Relaxed structures from a DFT study of Co on C's site in SiC (P63mc); 4H polytype, quasi-cubic (k) C site, Co relaxed off the site, like an interstitial beside a vacancy

They can include metastable forms, forms that only their symmetry keeps from distorting, and reference structures, such as a clean host or a free molecule. Many lattices were held, and may come from another functional.

A supercell with the defect (35 C, 1 Co and 36 Si atoms, charge +1), relaxed in r2SCAN:
72
Lattice="9.228 0 0 4.614 7.9917 0 0 0 10.0714" pbc="T T T"
Si 4.609 2.66 0.001
Si 7.688 2.657 0.002
Si 6.146 5.328 0.002
Co 0.996 0.575 1.47
C 3.1 0.007 1.884
C 6.194 0.021 1.867
C 1.558 2.679 1.882
C 4.608 2.66 1.888
C 7.661 2.69 1.895
C 6.16 5.288 1.894
C 9.238 5.332 1.885
C 3.115 5.353 1.869
Si 6.146 1.791 2.524
Si 4.625 4.425 2.525
Si 7.698 4.445 2.531
Si 10.779 4.464 2.52
Si 9.258 7.101 2.52
Si 12.361 7.136 2.485
Si 3.096 1.786 2.552
Si 9.168 1.928 2.626
Si 6.254 6.975 2.625
C 3.072 1.773 4.429
C 6.152 1.783 4.413
C 4.621 4.435 4.413
C 7.698 4.444 4.417
C 10.777 4.45 4.405
C 9.244 7.107 4.404
C 12.341 7.125 4.375
C 9.216 1.809 4.467
C 6.175 7.076 4.466
Si 0.02 0.011 5.034
Si 6.164 0.008 5.016
Si 4.614 2.663 5.046
Si 3.089 5.333 5.015
Si 9.236 5.332 5.037
Si 1.547 2.679 5.053
Si 7.672 2.681 5.065
Si 6.159 5.303 5.065
Si 7.709 7.99 5.052
C 4.612 2.662 6.927
C 7.677 2.671 6.935
C 10.762 2.663 6.936
C 6.152 5.312 6.935
C 9.225 5.325 6.921
C 12.296 5.326 6.898
C 7.689 7.987 6.934
C 10.761 7.984 6.898
C 13.838 7.988 6.917
Si 1.534 0.884 7.546
Si 4.614 0.886 7.548
Si 7.669 0.891 7.516
Si 3.076 3.552 7.548
Si 4.606 6.195 7.516
Si 10.763 6.213 7.54
Si 6.143 3.546 7.574
Si 9.22 3.553 7.555
Si 7.687 6.207 7.555
C 4.61 0.887 9.441
C 7.644 0.892 9.399
C 3.074 3.548 9.44
C 9.216 3.551 9.447
C 4.595 6.173 9.399
C 7.684 6.204 9.448
C 10.76 6.211 9.438
C 1.544 0.89 9.452
C 6.148 3.548 9.463
Si 13.761 7.944 9.88
Si 10.757 2.692 10.047
Si 12.295 5.317 10.05
Si 7.71 7.968 10.048
Si 10.753 7.988 10.049
Si 9.224 5.325 10.067

A supercell with the defect (127 C, 1 Co and 128 Si atoms, charge +1), relaxed in r2SCAN:
256
Lattice="12.304 0 0 6.152 10.6556 0 0 0 20.1428" pbc="T T T"
Si 4.609 2.66 0
Si 10.761 2.661 0
Si 9.223 5.324 -0.002
Si 12.297 5.331 -0.001
Si 7.685 7.988 0
Si 10.765 7.984 -0.001
Co 0.976 0.563 1.488
C 3.082 0.007 1.883
C 6.165 0.003 1.886
C 9.275 0.026 1.869
C 1.546 2.667 1.884
C 4.614 2.664 1.89
C 7.682 2.665 1.886
C 10.728 2.709 1.897
C 3.085 5.338 1.887
C 6.15 5.32 1.886
C 9.226 5.326 1.888
C 12.305 5.334 1.891
C 7.71 7.935 1.897
C 4.66 8.02 1.869
C 10.772 7.989 1.891
C 13.859 8.001 1.882
Si 6.154 1.78 2.523
Si 9.218 1.8 2.526
Si 4.618 4.44 2.523
Si 7.69 4.44 2.522
Si 10.754 4.471 2.53
Si 13.844 4.46 2.528
Si 6.167 7.084 2.526
Si 9.249 7.078 2.53
Si 12.32 7.113 2.522
Si 15.399 7.127 2.518
Si 10.784 9.759 2.528
Si 13.871 9.772 2.519
Si 16.99 9.81 2.483
Si 3.096 1.788 2.553
Si 12.231 1.936 2.63
Si 7.791 9.624 2.63
C 3.076 1.776 4.43
C 6.156 1.781 4.414
C 9.233 1.79 4.416
C 4.62 4.442 4.414
C 7.697 4.444 4.415
C 10.771 4.453 4.421
C 13.853 4.453 4.415
C 6.166 7.102 4.416
C 9.242 7.102 4.422
C 12.32 7.113 4.414
C 15.4 7.12 4.407
C 10.782 9.771 4.415
C 13.866 9.778 4.407
C 16.962 9.794 4.38
C 12.294 1.816 4.472
C 7.719 9.739 4.472
Si 0.024 0.014 5.049
Si 6.169 0.005 5.039
Si 9.248 0.014 5.028
Si 4.621 2.668 5.048
Si 7.69 2.67 5.044
Si 3.089 5.34 5.039
Si 6.157 5.325 5.044
Si 12.311 5.339 5.045
Si 4.636 8.002 5.028
Si 10.779 7.993 5.045
Si 13.858 8.001 5.038
Si 3.1 0 5.062
Si 1.55 2.685 5.062
Si 10.75 2.688 5.076
Si 9.231 5.33 5.05
Si 7.703 7.966 5.076
C 0.011 0.006 6.928
C 3.087 0.002 6.937
C 6.161 0.002 6.923
C 9.243 0.003 6.915
C 1.545 2.672 6.937
C 4.618 2.666 6.929
C 7.693 2.667 6.928
C 10.763 2.674 6.947
C 3.082 5.335 6.923
C 6.157 5.329 6.928
C 9.231 5.329 6.933
C 12.31 5.333 6.928
C 4.624 8.003 6.915
C 7.697 7.984 6.947
C 10.773 7.994 6.928
C 13.851 7.997 6.922
Si 1.547 0.893 7.565
Si 4.624 0.89 7.563
Si 7.698 0.889 7.554
Si 10.772 0.892 7.562
Si 3.083 3.559 7.563
Si 6.154 3.553 7.562
Si 9.225 3.556 7.571
Si 12.307 3.558 7.567
Si 4.619 6.221 7.554
Si 7.692 6.21 7.571
Si 10.769 6.217 7.562
Si 13.847 6.22 7.557
Si 6.158 8.883 7.562
Si 9.235 8.878 7.567
Si 12.311 8.881 7.557
Si 15.387 8.884 7.553
C 7.692 0.886 9.446
C 4.614 6.217 9.446
C 13.842 6.216 9.448
C 12.305 8.879 9.448
C 15.381 8.88 9.444
C 1.54 0.888 9.453
C 4.616 0.888 9.452
C 10.767 0.887 9.451
C 3.077 3.553 9.452
C 6.151 3.551 9.451
C 9.225 3.552 9.457
C 12.304 3.553 9.454
C 7.689 6.212 9.457
C 10.765 6.215 9.452
C 6.153 8.88 9.451
C 9.229 8.878 9.454
Si 0.002 0 10.075
Si 3.078 0 10.076
Si 6.154 -0.001 10.073
Si 9.229 -0.001 10.071
Si 1.54 2.665 10.076
Si 4.615 2.664 10.076
Si 7.689 2.663 10.075
Si 10.766 2.664 10.075
Si 3.077 5.329 10.073
Si 6.151 5.327 10.075
Si 9.228 5.327 10.079
Si 12.305 5.329 10.075
Si 4.615 7.992 10.071
Si 7.691 7.991 10.075
Si 10.768 7.991 10.075
Si 13.844 7.992 10.07
C -0.001 -0.001 11.959
C 3.075 -0.001 11.961
C 6.15 -0.001 11.959
C 1.537 2.663 11.961
C 4.612 2.663 11.962
C 7.687 2.662 11.96
C 10.764 2.663 11.96
C 3.074 5.326 11.959
C 6.149 5.326 11.96
C 9.227 5.327 11.962
C 12.303 5.327 11.96
C 4.612 7.99 11.957
C 7.689 7.99 11.96
C 10.765 7.991 11.96
C 13.84 7.991 11.956
C 15.378 10.654 11.957
Si 3.075 1.775 12.59
Si 6.15 1.775 12.59
Si 9.226 1.776 12.586
Si 12.303 1.776 12.587
Si 4.612 4.439 12.59
Si 7.688 4.439 12.589
Si 10.765 4.441 12.588
Si 13.841 4.439 12.589
Si 6.15 7.102 12.586
Si 9.228 7.103 12.588
Si 12.303 7.103 12.588
Si 15.377 7.102 12.585
Si 7.689 9.767 12.587
Si 10.765 9.767 12.589
Si 13.839 9.766 12.585
Si 16.916 9.767 12.584
C 3.073 1.775 14.486
C 6.149 1.775 14.484
C 9.224 1.775 14.479
C 12.301 1.775 14.481
C 4.611 4.439 14.484
C 7.688 4.439 14.483
C 10.764 4.441 14.481
C 13.839 4.437 14.484
C 6.149 7.102 14.479
C 9.227 7.102 14.481
C 12.301 7.102 14.482
C 15.373 7.1 14.477
C 7.687 9.766 14.481
C 10.762 9.767 14.484
C 13.835 9.764 14.477
C 16.913 9.765 14.477
Si 4.61 2.662 15.104
Si 7.686 2.662 15.103
Si 10.76 2.665 15.095
Si 13.837 2.661 15.103
Si 6.148 5.325 15.103
Si 9.224 5.326 15.103
Si 12.3 5.326 15.103
Si 15.375 5.325 15.102
Si 7.688 7.986 15.095
Si 10.762 7.989 15.103
Si 13.836 7.989 15.1
Si 16.909 7.986 15.091
Si 9.223 10.653 15.103
Si 12.299 10.653 15.102
Si 15.37 10.651 15.091
Si 18.45 10.652 15.092
C 4.607 2.66 16.994
C 7.683 2.661 16.993
C 10.757 2.667 16.982
C 13.833 2.658 16.999
C 6.146 5.323 16.993
C 9.222 5.325 16.994
C 12.297 5.324 16.993
C 15.371 5.322 16.992
C 7.688 7.982 16.982
C 10.76 7.988 16.994
C 13.833 7.987 16.991
C 16.902 7.98 16.976
C 15.362 10.648 16.976
C 18.442 10.647 16.985
C 9.218 10.651 16.999
C 12.294 10.651 16.992
Si 1.525 0.88 17.609
Si 4.608 0.885 17.62
Si 7.678 0.884 17.615
Si 10.736 0.89 17.579
Si 3.071 3.547 17.62
Si 6.145 3.547 17.622
Si 9.219 3.549 17.621
Si 12.292 3.55 17.617
Si 4.605 6.206 17.616
Si 7.683 6.209 17.621
Si 10.759 6.211 17.622
Si 13.834 6.211 17.621
Si 6.139 8.853 17.579
Si 9.22 8.87 17.617
Si 12.296 8.875 17.621
Si 15.37 8.873 17.61
C 1.539 0.888 19.524
C 4.611 0.885 19.517
C 7.676 0.885 19.513
C 10.717 0.894 19.467
C 3.072 3.55 19.517
C 6.144 3.547 19.518
C 9.222 3.547 19.519
C 12.289 3.551 19.517
C 4.605 6.204 19.514
C 7.683 6.212 19.519
C 10.759 6.211 19.519
C 13.835 6.211 19.518
C 6.133 8.833 19.467
C 9.221 8.866 19.517
C 12.297 8.875 19.518
C 15.374 8.875 19.51
Si 18.372 10.606 19.95
Si 9.21 -0.001 20.119
Si 7.683 2.662 20.139
Si 13.829 2.691 20.12
Si 6.147 5.322 20.139
Si 15.375 5.327 20.139
Si 4.604 7.976 20.12
Si 13.838 7.989 20.135
Si 9.246 10.631 20.119
Si 12.301 10.652 20.138

A supercell with the defect (35 C, 1 Co and 36 Si atoms, charge +1), relaxed in HSE06 with r2SCAN's correction to the forces for the k-mesh:
72
Lattice="9.2062 0 0 4.6031 7.9728 0 0 0 10.0483" pbc="T T T"
Si 7.666 2.648 0.005
Si 4.594 2.652 0.003
Si 6.127 5.314 0.004
Co 1.023 0.591 1.457
C 3.092 0.006 1.883
C 6.179 0.02 1.866
C 1.553 2.672 1.881
C 4.596 2.653 1.886
C 7.644 2.681 1.893
C 3.107 5.341 1.868
C 6.144 5.277 1.892
C 9.215 5.319 1.884
Si 6.133 1.789 2.522
Si 4.616 4.417 2.522
Si 7.682 4.436 2.528
Si 10.754 4.454 2.517
Si 9.235 7.086 2.517
Si 12.325 7.116 2.485
Si 3.091 1.784 2.55
Si 9.15 1.916 2.619
Si 6.235 6.966 2.618
C 3.07 1.775 4.422
C 6.143 1.785 4.405
C 4.616 4.43 4.405
C 7.685 4.439 4.41
C 10.757 4.445 4.397
C 9.227 7.096 4.397
C 12.318 7.114 4.367
C 9.2 1.809 4.458
C 6.164 7.066 4.457
Si 0.022 0.014 5.027
Si 3.089 0.001 5.043
Si 6.151 0.011 5.007
Si 1.544 2.676 5.044
Si 4.605 2.66 5.037
Si 3.084 5.323 5.007
Si 9.216 5.322 5.028
Si 7.657 2.678 5.055
Si 6.146 5.295 5.056
C 4.601 2.656 6.914
C 7.659 2.665 6.922
C 10.737 2.657 6.923
C 6.138 5.3 6.922
C 9.204 5.313 6.908
C 12.267 5.314 6.885
C 7.67 7.968 6.922
C 10.736 7.966 6.886
C 13.805 7.969 6.906
Si 1.527 0.88 7.533
Si 4.6 0.882 7.533
Si 7.649 0.886 7.504
Si 3.066 3.541 7.533
Si 9.195 3.542 7.54
Si 4.593 6.179 7.504
Si 7.666 6.19 7.54
Si 10.735 6.196 7.526
Si 6.126 3.535 7.56
C 1.532 0.882 9.432
C 4.592 0.88 9.422
C 7.621 0.884 9.383
C 3.061 3.535 9.421
C 6.126 3.535 9.444
C 9.187 3.538 9.428
C 4.577 6.155 9.384
C 7.659 6.184 9.428
C 10.727 6.192 9.419
Si 13.727 7.925 9.87
Si 10.728 2.684 10.026
Si 9.198 5.31 10.046
Si 12.262 5.303 10.029
Si 7.688 7.947 10.027
Si 10.724 7.967 10.029

A supercell with the defect (35 C, 1 Co and 36 Si atoms, charge +1), relaxed in PBEsol with r2SCAN's correction to the forces for the k-mesh:
72
Lattice="9.2371 0 0 4.6185 7.9995 0 0 0 10.0796" pbc="T T T"
Si 4.608 2.66 0.003
Si 7.692 2.656 0.005
Si 6.146 5.332 0.005
Co 1.059 0.612 1.452
C 3.108 0.005 1.889
C 6.2 0.019 1.873
C 1.559 2.686 1.886
C 4.611 2.661 1.892
C 7.667 2.689 1.898
C 6.163 5.294 1.897
C 9.246 5.336 1.889
C 3.116 5.358 1.875
Si 6.152 1.795 2.53
Si 4.63 4.43 2.53
Si 7.708 4.451 2.536
Si 10.789 4.468 2.525
Si 9.267 7.109 2.526
Si 12.364 7.139 2.495
Si 3.1 1.789 2.561
Si 9.185 1.931 2.627
Si 6.265 6.99 2.625
C 3.08 1.781 4.437
C 6.163 1.791 4.419
C 4.631 4.445 4.419
C 7.711 4.455 4.423
C 10.793 4.46 4.411
C 9.258 7.119 4.41
C 12.358 7.138 4.382
C 9.23 1.814 4.472
C 6.184 7.09 4.47
Si 0.022 0.014 5.043
Si 6.171 0.012 5.023
Si 3.094 5.341 5.023
Si 9.247 5.341 5.044
Si 3.099 0.001 5.059
Si 1.55 2.685 5.06
Si 4.62 2.669 5.053
Si 7.681 2.687 5.071
Si 6.166 5.312 5.071
C 4.616 2.664 6.936
C 7.684 2.673 6.944
C 10.771 2.665 6.944
C 6.157 5.317 6.945
C 9.234 5.33 6.929
C 12.307 5.331 6.907
C 7.695 7.994 6.943
C 10.771 7.991 6.908
C 13.85 7.995 6.927
Si 7.674 0.888 7.528
Si 4.607 6.2 7.528
Si 10.77 6.216 7.549
Si 1.532 0.882 7.556
Si 4.615 0.884 7.557
Si 6.145 3.546 7.585
Si 3.075 3.552 7.556
Si 9.225 3.553 7.563
Si 7.691 6.21 7.563
C 7.645 0.887 9.414
C 4.591 6.174 9.415
C 10.762 6.211 9.449
C 1.538 0.886 9.458
C 4.606 0.883 9.451
C 3.07 3.546 9.451
C 6.146 3.546 9.475
C 9.215 3.55 9.457
C 7.683 6.203 9.457
Si 13.777 7.954 9.898
Si 10.76 2.693 10.056
Si 9.228 5.327 10.078
Si 12.301 5.32 10.062
Si 7.713 7.971 10.058
Si 10.758 7.993 10.06
